Relaxed surfaces of Se3Mg2AlTeLi (R-3m)

Miller indices refer to the conventional cell with roughly a = 4.0 Å, c = 80.3 Å. A slab's termination, or an adsorbate's site, needn't be the most stable one. Unless it was free, the lattice is the bulk crystal's, which may come from another functional.

A (0001) slab (2 Al, 2 Li, 4 Mg, 6 Se and 2 Te atoms), relaxed in r2SCAN+rVV10 with the first 9 atoms held:
16
Lattice="4.0093 0 0 -2.0047 3.4722 0 0 0 38.043" pbc="T T F"
Mg 0 0 12.083
Se 2.005 1.157 13.65
Mg 0 2.315 15.217
Se 0 0 16.58
Al 0 0 18.876
Te 0 2.315 20.14
Li 0 2.315 23.124
Se 2.005 1.157 23.905
Mg 0 0 25.456
Te 0 0 7.16
Al 0 2.315 8.427
Se 0 2.315 10.722
Se 0 2.315 27.002
Mg 2.005 1.157 28.548
Se 0 0 30.101
Li 0 2.315 30.882

A (21-34) slab (16 Al, 16 Li, 32 Mg, 48 Se and 16 Te atoms), relaxed in r2SCAN+rVV10 with the first 52 atoms held:
128
Lattice="10.6077 0 0 -1.5154 26.7647 0 0 0 25.9163" pbc="T T F"
Al 6.819 21.521 10.899
Se 0 0 10.994
Se 4.546 13.382 10.994
Al 2.273 5.244 11.089
Se 2.273 2.953 11.239
Li 4.546 9.511 11.247
Mg 6.819 14.956 11.329
Te 4.546 6.533 11.443
Mg 0.758 25.229 11.533
Se 6.819 10.319 11.633
Se 9.092 16.532 11.664
Mg 4.546 1.621 11.764
Te 0.758 20.317 11.855
Mg 9.092 11.895 11.968
Li 0.758 17.339 12.05
Se 3.031 23.898 12.058
Al 3.031 21.607 12.209
Se 6.819 0.086 12.303
Se 0.758 13.468 12.303
Al 9.092 5.33 12.398
Se 9.092 3.039 12.548
Li 0.758 9.597 12.557
Mg 3.031 15.042 12.639
Te 0.758 6.619 12.752
Mg 7.577 25.315 12.842
Se 3.031 10.404 12.943
Se 5.304 16.618 12.974
Mg 0.758 1.707 13.074
Te 7.577 20.403 13.164
Mg 5.304 11.981 13.278
Li 7.577 17.425 13.359
Se -0.758 23.984 13.368
Al -0.758 21.693 13.518
Se 3.031 0.172 13.613
Se 7.577 13.554 13.613
Al 5.304 5.415 13.708
Se 5.304 3.124 13.858
Li 7.577 9.683 13.867
Mg -0.758 15.127 13.948
Te 7.577 6.705 14.062
Mg 3.788 25.401 14.152
Se 9.85 10.49 14.252
Se 1.515 16.704 14.283
Mg 7.577 1.793 14.384
Te 3.788 20.489 14.474
Mg 1.515 12.066 14.587
Li 3.788 17.511 14.669
Se 6.062 24.069 14.678
Al 6.062 21.778 14.828
Se 9.85 0.257 14.922
Se 3.788 13.64 14.922
Al 1.515 5.501 15.017
Se 3.208 2.264 7.064
Te 5.543 5.907 7.152
Li 5.707 9.353 7.442
Al 3.516 4.46 7.57
Se 7.834 10.417 7.631
Li 1.876 10.728 8.194
Mg 5.346 1.216 8.289
Se 9.899 2.476 8.328
Se 1.464 13.224 8.443
Se 5.949 26.428 8.476
Te 1.666 6.091 8.588
Mg 9.751 11.847 8.576
Al 10.145 4.623 8.92
Se 4.053 10.187 8.953
Se 5.883 16.249 9.044
Te 8.19 20.365 8.978
Mg 1.678 1.535 9.185
Mg 3.688 14.946 9.16
Se -0.079 23.83 9.285
Mg 8.152 25.028 9.309
Mg 6.258 11.637 9.442
Al 6.051 5.267 9.618
Li 7.826 17.458 9.717
Li 8.428 9.45 9.836
Se 2.236 26.67 9.817
Se 8.351 13.415 9.89
Al -0.496 21.677 9.913
Se 6.116 2.963 10.005
Te 8.47 6.334 9.979
Se 0.196 10.102 10.198
Mg 0.116 14.788 10.207
Se 2.137 16.532 10.324
Mg 8.329 1.447 10.355
Te 4.481 20.47 10.399
Mg 4.526 25.265 10.357
Mg 2.34 11.828 10.745
Li 4.5 17.5 10.695
Se 6.679 23.812 10.92
Se 1.656 3.211 14.996
Li 3.834 9.523 15.222
Mg 5.994 15.194 15.171
Te 3.854 6.552 15.518
Mg 3.809 1.757 15.559
Se 6.198 10.49 15.592
Mg 0.006 25.575 15.561
Mg 8.219 12.235 15.709
Se 8.139 16.92 15.718
Te -0.135 20.688 15.937
Se 2.219 24.059 15.911
Al 8.831 5.345 16.003
Se -0.016 13.608 16.026
Se 6.098 0.352 16.099
Li -0.093 17.572 16.08
Li 0.508 9.564 16.199
Al 2.284 21.755 16.299
Mg 2.076 15.385 16.475
Mg 0.182 1.994 16.607
Se 8.413 3.193 16.631
Mg 6.657 25.487 16.731
Mg 4.646 12.077 16.757
Te 0.144 6.657 16.938
Se 2.452 10.773 16.872
Se 4.281 16.835 16.964
Al 8.797 22.399 16.996
Mg 9.191 15.175 17.34
Te 6.669 20.931 17.329
Se 2.386 0.594 17.441
Se 6.871 13.798 17.473
Se 9.043 24.546 17.588
Mg 2.989 25.807 17.627
Li 6.459 16.294 17.723
Se 0.501 16.605 18.286
Al 4.819 22.562 18.347
Li 2.628 17.669 18.474
Te 2.791 21.115 18.764
Se 5.126 24.758 18.853

A (10-14) slab (6 Al, 6 Li, 12 Mg, 18 Se and 6 Te atoms), relaxed in r2SCAN+rVV10 with the first 22 atoms held:
48
Lattice="4.0093 0 0 0 27.1058 0 0 0 27.5092" pbc="T T F"
Te 0 5.604 11.506
Mg 2.005 24.573 11.741
Se 2.005 9.511 12.003
Se 0 15.816 12.085
Mg 0 0.754 12.346
Te 2.005 19.723 12.582
Mg 0 11.237 12.879
Li 2.005 16.782 13.092
Se 0 23.428 13.115
Al 0 21.166 13.507
Se 2.005 12.96 13.755
Se 2.005 26.513 13.755
Al 0 4.754 14.002
Se 0 2.492 14.394
Li 2.005 9.138 14.417
Mg 0 14.683 14.631
Te 2.005 6.197 14.927
Mg 0 25.166 15.163
Se 0 10.104 15.424
Se 2.005 16.409 15.506
Mg 2.005 1.347 15.768
Te 0 20.316 16.003
Se 0 0.658 7.338
Li 2.005 8.659 7.507
Te 2.005 4.475 7.82
Al 0 2.772 8.139
Se 0 9.357 8.504
Mg 2.005 27.085 9.021
Mg 2.005 10.858 9.791
Se 0 12.548 10.403
Se 0 25.817 10.406
Al 2.005 4.275 10.504
Se 2.005 1.944 10.829
Li 0 8.568 10.889
Mg 2.005 14.153 11.448
Mg 2.005 11.767 16.062
Li 0 17.352 16.62
Se 2.005 23.976 16.68
Al 2.005 21.645 17.005
Se 0 0.103 17.103
Se 0 13.371 17.106
Mg 2.005 15.061 17.718
Mg 2.005 25.94 18.488
Se 0 16.563 19.005
Al 0 23.148 19.371
Te 2.005 21.445 19.69
Li 2.005 17.261 20.002
Se 0 25.262 20.172

A (2 1 -3 13) slab (16 Al, 16 Li, 32 Mg, 48 Se and 16 Te atoms), relaxed in r2SCAN+rVV10 with the first 53 atoms held:
128
Lattice="10.6077 0 0 -2.2731 27.3062 0 0 0 27.1935" pbc="T T F"
Se 3.788 1.317 11.489
Li 9.092 15.944 11.505
Se -0.758 25.666 11.671
Li 2.273 8.082 11.837
Se 7.577 22.709 11.854
Se 4.546 8.937 12.103
Mg 6.062 0.075 12.201
Mg 6.819 10.545 12.208
Te 5.304 19.137 12.167
Al 0 3.836 12.294
Se 9.092 12.15 12.313
Al 7.577 20.463 12.332
Mg 0.758 13.755 12.419
Mg 1.515 24.224 12.426
Te 2.273 5.163 12.459
Se 3.031 15.363 12.523
Se 0 1.591 12.772
Li 5.304 16.217 12.789
Se 6.062 25.94 12.955
Li 9.092 8.356 13.121
Se 3.788 22.982 13.137
Se 0.758 9.21 13.386
Mg 2.273 0.349 13.484
Mg 3.031 10.818 13.491
Te 1.515 19.41 13.451
Al 6.819 4.11 13.578
Se 5.304 12.423 13.597
Al 3.788 20.737 13.616
Te 9.092 5.437 13.743
Mg 7.577 14.028 13.702
Mg 8.335 24.498 13.709
Se -0.758 15.636 13.807
Se 6.819 1.864 14.056
Li 1.515 16.491 14.072
Se 2.273 26.213 14.239
Li 5.304 8.629 14.405
Se 0 23.256 14.421
Se 7.577 9.483 14.67
Te 8.335 19.683 14.734
Mg 9.092 0.622 14.768
Mg -0.758 11.091 14.775
Al 3.031 4.383 14.862
Se 1.515 12.697 14.88
Al 0 21.01 14.899
Te 5.304 5.71 15.026
Mg 3.788 14.302 14.986
Mg 4.546 24.771 14.993
Se 6.062 15.91 15.091
Se 3.031 2.137 15.34
Li 8.335 16.764 15.356
Se -1.515 26.486 15.522
Li 1.515 8.902 15.688
Se 6.819 23.529 15.705
Te 7.091 3.525 6.924
Se 2.459 27.234 7.444
Al 5.092 2.161 7.623
Te 3.244 3.935 8.378
Se 0.839 0.368 8.664
Mg 4.611 26.405 8.803
Al 1.114 2.566 8.977
Li -0.449 7.99 9.182
Se 6.736 24.941 9.203
Al 7.677 3.263 9.421
Se 1.751 8.792 9.462
Te 10.051 4.442 9.716
Mg 0.954 26.891 9.676
Se 6.009 11.693 9.812
Se -0.259 14.621 9.893
Mg 3.766 10.331 10.064
Li 2.086 14.633 10.148
Mg -1.567 23.721 10.139
Se 7.649 1.09 10.245
Mg 8.152 13.351 10.222
Se 0.766 22.502 10.38
Se 3.024 25.39 10.545
Te 8.968 18.985 10.653
Li 6.268 7.808 10.784
Se 8.496 8.657 10.766
Mg 7.582 26.963 10.815
Al 3.861 3.609 11.002
Te 6.207 4.803 11.034
Mg 0.192 10.284 11.095
Se 2.316 12.093 11.132
Se 6.749 15.181 11.247
Al 0.243 20.475 11.316
Mg 5.355 24.053 11.272
Mg 4.789 13.453 11.371
Mg 5.255 0.775 15.929
Al -0.242 4.348 15.874
Se 3.818 9.73 16.084
Mg 6.244 11.283 16.066
Se 8.345 13.049 16.079
Te 4.396 20.034 16.15
Mg -0.029 14.56 16.153
Al 6.732 21.229 16.174
Mg 0.747 25.162 16.383
Te 1.63 5.865 16.527
Se 2.129 16.291 16.475
Se 5.308 26.767 16.648
Se 9.849 2.334 16.824
Li 4.518 17.085 16.756
Se 2.959 23.751 16.945
Mg 1.582 1.101 17.063
Li 8.361 9.087 17.062
Mg 2.125 11.643 17.075
Se 0.083 9.984 17.225
Se 4.562 13.003 17.3
Mg 6.629 14.907 17.403
Te 0.558 20.367 17.47
Mg 7.377 25.243 17.527
Se 8.842 16.441 17.746
Al 2.922 21.566 17.761
Se 1.593 27.206 17.991
Mg 9.272 11.836 18.18
Al -1.088 22.253 18.2
Li 4.787 10.534 18.343
Mg 3.162 14.786 18.329
Mg 3.723 25.733 18.389
Li 0.439 16.008 18.524
Se -0.842 24.458 18.522
Se 7.138 10.523 18.587
Se 0.83 13.485 18.656
Te 7.358 20.921 18.803
Se 5.049 16.314 19.087
Li 7.234 17.132 19.354
Al 5.498 22.682 19.571
Se 5.871 24.917 19.749
Te 3.509 21.316 20.263

A (12-38) slab (16 Al, 16 Li, 32 Mg, 48 Se and 16 Te atoms), relaxed in r2SCAN+rVV10 with the first 56 atoms held:
128
Lattice="10.6077 0 0 3.0308 26.9358 0 0 0 27.0392" pbc="T T F"
Mg 3.031 0.417 11.338
Al 0.758 4.102 11.379
Se 4.546 15.404 11.537
Se 9.092 9.145 11.599
Se 6.819 12.274 11.568
Se 8.335 25.742 11.568
Al 12.881 20.447 11.756
Mg 10.608 24.131 11.798
Te 3.031 5.298 11.977
Li 6.819 16.121 12.072
Se 12.881 22.723 12.054
Mg 11.365 10.626 12.234
Mg 9.092 13.752 12.203
Se 7.577 1.655 12.382
Li 3.031 8.257 12.365
Te 6.819 19.08 12.46
Mg 9.85 0.247 12.639
Al 7.577 3.932 12.681
Se 11.365 15.233 12.838
Se 5.304 8.974 12.9
Se 3.031 12.104 12.869
Se 4.546 25.572 12.869
Al 9.092 20.276 13.057
Mg 6.819 23.961 13.099
Te 9.85 5.128 13.278
Li 3.031 15.95 13.373
Se 9.092 22.552 13.356
Mg 7.577 10.455 13.535
Mg 5.304 13.582 13.504
Se 3.788 1.485 13.683
Li 9.85 8.087 13.666
Te 3.031 18.909 13.761
Mg 6.062 0.076 13.94
Al 3.788 3.761 13.982
Se 7.577 15.063 14.139
Se 1.515 8.804 14.201
Se 9.85 11.933 14.17
Se 11.365 25.401 14.17
Al 5.304 20.106 14.359
Mg 3.031 23.79 14.4
Te 6.062 4.957 14.58
Li 9.85 15.78 14.674
Se 5.304 22.382 14.657
Mg 3.788 10.285 14.837
Mg 1.515 13.411 14.805
Se 10.608 1.314 14.985
Li 6.062 7.916 14.967
Te 9.85 18.739 15.062
Mg 5.304 26.842 15.241
Al 10.608 3.591 15.283
Se 3.788 14.892 15.44
Se 8.335 8.633 15.503
Se 6.062 11.763 15.471
Se 7.577 25.231 15.471
Al 12.123 19.935 15.66
Mg 9.85 23.62 15.702
Li 7.901 9.518 7.144
Se 10.11 10.084 7.704
Se 8.477 1.779 8.177
Li 4.093 10.127 8.331
Te 7.393 19.753 8.264
Se 6.33 9.594 8.927
Mg 1.404 11.249 8.914
Se 3.745 12.603 9.01
Mg 10.627 0.461 9.131
Al 8.8 3.829 9.104
Te 10.841 5.303 9.096
Se 5.204 25.912 9.068
Se 9.703 23.294 9.252
Al 9.138 21.102 9.421
Se 4.538 1.849 9.546
Li 10.64 8.5 9.604
Mg 7.306 24.339 9.603
Te 3.529 19.516 9.711
Mg 8.567 10.883 9.756
Mg 5.97 14.077 9.975
Mg 6.947 0.65 10.116
Se 8.155 15.42 10.138
Se 2.424 9.224 10.182
Al 5.85 20.398 10.242
Te 6.929 5.251 10.394
Se 12.082 25.858 10.404
Al 4.73 3.852 10.537
Se 10.655 12.56 10.514
Mg 3.837 24.342 10.663
Li 10.201 16.316 10.897
Se 5.918 22.682 10.9
Li 6.811 8.427 11.006
Mg 4.607 10.808 11.013
Te 10.513 19.443 11.022
Mg 2.452 13.797 11.063
Se 0.803 1.819 11.175
Se 12.078 22.218 15.864
Te 2.367 4.595 16.017
Mg 10.428 10.24 15.976
Mg 8.274 13.229 16.026
Li 6.069 15.61 16.034
Se 6.963 1.355 16.139
Li 2.679 7.721 16.142
Mg 12.075 26.631 16.376
Se 2.226 11.477 16.525
Al 8.151 20.185 16.502
Te 5.952 18.786 16.645
Se 3.83 25.115 16.635
Al 7.03 3.639 16.797
Se 4.726 8.618 16.901
Se 10.457 14.813 16.857
Mg 5.934 23.387 16.923
Mg 6.91 9.961 17.064
Te 9.352 4.521 17.328
Mg 4.314 13.155 17.284
Li 2.241 15.537 17.436
Mg 8.605 26.634 17.436
Se 8.342 22.188 17.493
Al 3.743 2.935 17.618
Se 3.178 0.743 17.787
Te 12.647 18.735 17.943
Al 4.081 20.208 17.935
Mg 12.862 23.576 17.908
Se 9.136 11.434 18.029
Se 10.707 25.061 17.971
Mg 11.477 12.788 18.126
Se 6.551 14.443 18.112
Li 8.788 13.91 18.708
Te 5.488 4.284 18.775
Se 4.404 22.258 18.862
Se 2.771 13.953 19.335
Li 4.98 14.519 19.895

A (2 1 -3 10) slab (16 Al, 16 Li, 32 Mg, 48 Se and 16 Te atoms), relaxed in r2SCAN+rVV10 with the first 56 atoms held:
128
Lattice="10.6077 0 0 1.5154 27.0634 0 0 0 26.8021" pbc="T T F"
Te 9.092 5.697 11.273
Mg 3.031 11.085 11.277
Se 6.819 2.114 11.416
Se 5.304 12.683 11.458
Se 3.788 23.252 11.5
Se 6.062 26.215 11.458
Mg 7.577 14.282 11.64
Te 1.515 19.669 11.644
Se 9.85 15.883 11.821
Al 3.788 20.987 11.871
Mg 9.092 0.84 12.068
Li 5.304 8.855 12.085
Li 1.515 16.724 12.126
Mg 8.335 24.739 12.143
Al 3.031 4.592 12.34
Se 7.577 9.696 12.391
Te 5.304 5.91 12.568
Mg 9.85 11.297 12.572
Se 3.031 2.326 12.712
Se 1.515 12.895 12.754
Se 10.608 23.464 12.795
Se 2.273 26.427 12.754
Mg 3.788 14.494 12.935
Te 8.335 19.881 12.939
Se 6.062 16.095 13.116
Al 10.608 21.199 13.167
Mg 5.304 1.052 13.364
Li 1.515 9.067 13.381
Li 8.335 16.936 13.422
Mg 4.546 24.951 13.439
Al 9.85 4.804 13.636
Se 3.788 9.908 13.686
Te 1.515 6.122 13.863
Mg 6.062 11.509 13.867
Se 9.85 2.538 14.007
Se 8.335 13.107 14.049
Se 9.092 26.639 14.049
Se 6.819 23.676 14.091
Mg 10.608 14.706 14.23
Te 4.546 20.093 14.234
Se 2.273 16.307 14.411
Al 6.819 21.411 14.462
Mg 1.515 1.264 14.659
Li 8.335 9.279 14.676
Li 4.546 17.148 14.717
Mg 11.365 25.163 14.734
Al 6.062 5.016 14.931
Se 10.608 10.12 14.981
Te 8.335 6.334 15.158
Mg 2.273 11.721 15.162
Se 6.062 2.751 15.302
Se 4.546 13.32 15.344
Se 5.304 26.851 15.344
Se 3.031 23.889 15.386
Mg 6.819 14.918 15.525
Te 11.365 20.305 15.529
Te 10.042 4.653 7.063
Se 7.749 0.957 7.323
Al 8.09 3.182 7.626
Li 6.392 8.656 8.088
Se 8.55 9.53 8.376
Te 6.206 4.889 8.469
Se 3.841 1.343 8.574
Mg 9.903 0.082 8.651
Li 2.592 9.718 8.894
Se 2.223 12.262 8.902
Al 4.031 3.535 8.998
Se 2.935 25.64 8.967
Mg 10.5 10.957 9.177
Se 6.586 15.343 9.179
Li 8.924 15.355 9.441
Mg 6.237 0.493 9.524
Mg 4.444 14.027 9.457
Al 10.603 4.264 9.561
Se 4.778 9.277 9.72
Te 2.405 5.395 9.837
Mg 5.238 24.367 9.836
Se 7.582 23.127 10.015
Mg 6.966 10.831 10.134
Te 5.18 19.635 10.088
Se 10.655 2.007 10.186
Se 9.148 12.716 10.287
Se 9.837 26 10.316
Se 2.937 15.734 10.501
Li 9.104 8.631 10.646
Mg 0.968 14.019 10.584
Mg 2.26 0.524 10.673
Li 5.313 16.726 10.776
Al 7.079 21.06 10.857
Se 0.894 9.358 10.97
Mg 1.559 24.637 10.977
Al 6.837 4.415 11.057
Al 3.013 21.587 15.745
Mg 8.291 1.366 15.825
Se 8.956 16.645 15.832
Al 2.771 4.943 15.945
Li 4.537 9.277 16.026
Mg 7.59 25.479 16.129
Mg 8.882 11.983 16.218
Li 11.354 17.372 16.156
Se 6.913 10.269 16.301
Se 0.013 0.003 16.486
Se 11.31 13.287 16.515
Se 9.802 23.996 16.616
Te 4.67 6.368 16.714
Mg 2.884 15.172 16.668
Se 2.268 2.875 16.787
Mg 4.612 1.636 16.966
Te 7.445 20.607 16.965
Se 5.072 16.726 17.082
Al 9.854 21.739 17.241
Mg 5.406 11.975 17.345
Mg 3.613 25.51 17.278
Li 0.926 10.648 17.361
Se 3.264 10.659 17.623
Mg 9.958 15.046 17.625
Se 6.915 0.363 17.835
Al 5.819 22.467 17.804
Se 7.627 13.741 17.901
Li 7.258 16.285 17.908
Se 6.009 24.659 18.228
Mg 10.555 25.92 18.151
Te 3.644 21.114 18.334
Se 1.3 16.473 18.426
Li 3.458 17.347 18.714
Al 1.76 22.82 19.176
Se 2.101 25.046 19.479
Te 10.416 21.35 19.739

A (21-37) slab (16 Al, 16 Li, 32 Mg, 48 Se and 16 Te atoms), relaxed in r2SCAN+rVV10 with the first 59 atoms held:
128
Lattice="10.6077 0 0 -5.3038 26.8825 0 0 0 26.4251" pbc="T T F"
Li 1.515 9.213 11.022
Al -0.758 4.943 11.071
Se 6.062 16.246 11.096
Te -2.273 20.036 11.102
Se 0 23.622 11.131
Se 2.273 26.583 11.232
Se 9.85 2.662 11.333
Te 1.515 6.248 11.362
Se 3.788 10.038 11.368
Li -2.273 17.071 11.442
Al 0 21.341 11.393
Mg 6.062 11.629 11.626
Mg 4.546 25.076 11.845
Mg 1.515 1.358 11.923
Se -2.273 13.217 11.884
Mg 0 14.805 12.142
Li 8.335 9.363 12.326
Al 6.062 5.093 12.375
Se 2.273 16.395 12.4
Te 4.546 20.186 12.406
Se -3.788 23.772 12.435
Se -1.515 26.733 12.536
Se 6.062 2.812 12.637
Te 8.335 6.398 12.666
Se 0 10.188 12.672
Li 4.546 17.221 12.746
Al -3.788 21.491 12.697
Mg 2.273 11.779 12.93
Mg 0.758 25.226 13.149
Mg 8.335 1.507 13.227
Se 4.546 13.366 13.188
Mg 6.819 14.954 13.446
Li 4.546 9.512 13.63
Al 2.273 5.242 13.679
Se -1.515 16.545 13.704
Te 0.758 20.335 13.71
Se 3.031 23.921 13.739
Se 0 0 13.84
Se 2.273 2.961 13.941
Te 4.546 6.547 13.97
Se 6.819 10.337 13.976
Li 0.758 17.37 14.05
Al 3.031 21.64 14.001
Mg -1.515 11.928 14.233
Mg 4.546 1.657 14.531
Se 0.758 13.516 14.492
Mg -3.031 25.375 14.453
Mg 3.031 15.104 14.75
Li 0.758 9.662 14.934
Al 9.092 5.392 14.983
Se 5.304 16.694 15.008
Te -3.031 20.485 15.014
Se -0.758 24.071 15.043
Se 6.819 0.149 15.144
Se 9.092 3.111 15.244
Te 0.758 6.697 15.274
Se 3.031 10.487 15.279
Al -0.758 21.79 15.304
Li -3.031 17.52 15.354
Te 2.469 5.398 7.103
Se 0.168 1.703 7.188
Al 0.51 3.913 7.591
Li -1.232 9.393 8.352
Mg 2.321 0.77 8.473
Se 6.869 2.031 8.458
Te 9.235 5.576 8.517
Se 0.968 10.121 8.702
Se -0.856 26.131 8.719
Al 7.056 4.204 8.972
Li 5.542 10.358 9.231
Se 5.223 12.902 9.304
Mg 9.266 1.135 9.361
Mg 2.857 11.617 9.524
Te 1.384 20.077 9.536
Mg 1.441 24.825 9.521
Al 3.02 4.901 9.586
Se 3.782 23.56 9.641
Se -0.901 15.937 9.744
Te 5.432 6.013 9.912
Mg 7.53 14.616 9.914
Se 7.754 9.915 10.009
Se 3.075 2.613 10.1
Se -4.563 26.423 10.08
Li 1.012 17.217 10.396
Al 3.296 21.454 10.385
Mg 5.29 1.12 10.515
Mg -0.57 11.443 10.495
Mg -2.234 25.032 10.675
Se 1.531 13.248 10.79
Mg 3.934 14.578 11.04
Mg 5.5 11.989 15.519
Mg 0.711 1.703 15.702
Se 7.578 13.755 15.726
Mg -0.785 15.245 15.943
Mg 3.791 25.618 15.859
Al 5.799 5.271 15.991
Se 3.046 0.3 16.308
Li 7.615 9.585 16.295
Se -4.602 24.114 16.275
Se 1.376 16.93 16.413
Te 3.656 20.761 16.471
Se -0.67 10.597 16.574
Mg 1.343 12.277 16.583
Se 5.296 3.163 16.731
Te 7.702 6.647 16.836
Li 3.727 17.655 16.771
Al 6.081 21.834 16.78
Mg 7.639 1.92 16.852
Se 3.808 13.583 16.932
Mg -0.186 25.59 17.022
Mg 5.906 15.478 17.248
Al 1.973 22.514 17.446
Li 4.003 10.987 17.649
Se 9.94 0.591 17.656
Mg -2.126 12.306 17.684
Se -2.5 16.96 17.673
Te -0.154 21.064 17.845
Se 6.355 10.937 17.925
Se 2.207 24.689 17.925
Mg -3.846 25.952 17.904
Mg 2.417 15.27 18.129
Se 0.073 13.944 18.335
Li -0.321 16.451 18.453
Al -2.002 22.74 18.789
Se 4.329 16.747 19.003
Li 6.44 17.879 19.126
Se -1.703 24.959 19.179
Te -4.032 21.319 19.283

A (21-31) slab (16 Al, 16 Li, 32 Mg, 48 Se and 16 Te atoms), relaxed in r2SCAN+rVV10 with the first 56 atoms held:
128
Lattice="10.6077 0 0 2.2731 26.7111 0 0 0 26.3704" pbc="T T F"
Mg 5.304 11.854 10.989
Se 5.304 2.98 11.134
Al 5.304 5.276 11.097
Mg 7.577 25.194 11.208
Li 7.577 17.288 11.337
Te 7.577 20.272 11.288
Se 7.577 13.409 11.401
Te 7.577 6.546 11.513
Li 7.577 9.53 11.464
Mg 7.577 1.624 11.594
Al 9.85 21.543 11.705
Se 9.85 23.838 11.668
Mg 9.85 14.964 11.813
Se 9.85 10.318 11.889
Se 9.85 0.064 12.057
Se 1.515 16.522 12.225
Mg 1.515 11.876 12.301
Se 1.515 3.002 12.446
Al 1.515 5.297 12.409
Mg 3.788 25.216 12.52
Li 3.788 17.31 12.65
Te 3.788 20.294 12.601
Se 3.788 13.431 12.713
Te 3.788 6.568 12.825
Li 3.788 9.552 12.777
Mg 3.788 1.646 12.906
Al 6.062 21.564 13.017
Se 6.062 23.86 12.98
Mg 6.062 14.986 13.125
Se 6.062 10.339 13.201
Se 6.062 0.086 13.369
Se 8.335 16.544 13.537
Mg 8.335 11.897 13.613
Al 8.335 5.319 13.721
Se 8.335 3.023 13.759
Mg 10.608 25.237 13.832
Te 10.608 20.315 13.913
Se 10.608 13.452 14.025
Li 10.608 17.331 13.962
Te 10.608 6.589 14.138
Li 10.608 9.573 14.089
Mg 10.608 1.667 14.218
Al 2.273 21.586 14.33
Se 2.273 23.881 14.292
Mg 2.273 15.007 14.437
Se 2.273 10.361 14.513
Se 2.273 0.107 14.681
Se 4.546 16.565 14.849
Mg 4.546 11.919 14.925
Al 4.546 5.34 15.033
Se 4.546 3.045 15.071
Mg 6.819 25.259 15.144
Te 6.819 20.337 15.225
Se 6.819 13.474 15.337
Li 6.819 17.353 15.274
Li 6.819 9.595 15.401
Se 6.258 2.482 6.933
Te 8.572 6.131 7.195
Al 6.553 4.653 7.542
Li 8.712 9.534 7.681
Se 10.832 10.613 7.894
Mg 8.389 1.356 8.117
Se 2.334 2.631 8.202
Se 12.789 26.511 8.236
Li 4.891 10.89 8.407
Te 4.444 20.288 8.411
Te 4.698 6.23 8.634
Se 4.472 13.381 8.813
Al 2.57 4.747 8.897
Mg 2.147 11.985 8.9
Se 6.707 23.878 8.922
Mg 4.728 1.648 9.008
Mg 4.329 25.03 9.05
Se 7.054 10.336 9.209
Al 6.244 21.697 9.423
Se 8.905 16.339 9.544
Al 9.077 5.366 9.628
Mg 6.694 15.014 9.615
Se 9.063 26.699 9.572
Mg 9.274 11.75 9.778
Te 11.129 20.387 9.764
Se 9.151 3.044 9.898
Te 0.894 6.407 10.035
Li 0.829 9.533 10.048
Mg 11.407 25.234 10.055
Mg 0.76 1.516 10.177
Al 2.886 21.276 10.213
Se 11.382 13.501 10.293
Li 10.875 17.515 10.272
Se 3.214 10.162 10.424
Se 2.871 23.623 10.537
Mg 3.135 14.851 10.695
Se 3.04 0.059 10.765
Se 5.186 16.565 10.897
Mg 6.774 1.597 15.393
Se 9.053 23.801 15.521
Te 6.871 6.393 15.554
Se 9.189 10.269 15.807
Al 9.139 21.497 15.779
Se 9.119 0.139 15.863
Mg 9.053 14.99 15.89
Al 1.252 5.127 16.02
Mg 11.218 11.997 16.045
Se 11.307 16.724 16.224
Li 3.564 9.371 16.436
Se 2.966 13.393 16.417
Al 5.134 21.972 16.442
Mg 2.89 25.179 16.388
Mg 3.117 1.68 16.553
Se 0.773 2.957 16.558
Li 3.062 17.319 16.751
Te 2.937 20.59 16.773
Mg 5.076 15.036 16.875
Te 3.16 6.428 16.994
Mg 7.745 11.849 17.131
Se 5.297 24.1 17.131
Se 5.381 0.252 17.187
Se 5.48 10.606 17.189
Mg 9.802 25.475 17.319
Se 7.428 16.593 17.526
Li 9.58 17.652 17.656
Se 9.915 13.393 17.888
Mg 1.517 14.849 17.873
Al 11.703 22.168 17.886
Te 9.649 20.714 18.205
Se 11.975 24.342 18.476
Se 3.591 16.121 18.844
Li 5.826 16.72 19.299
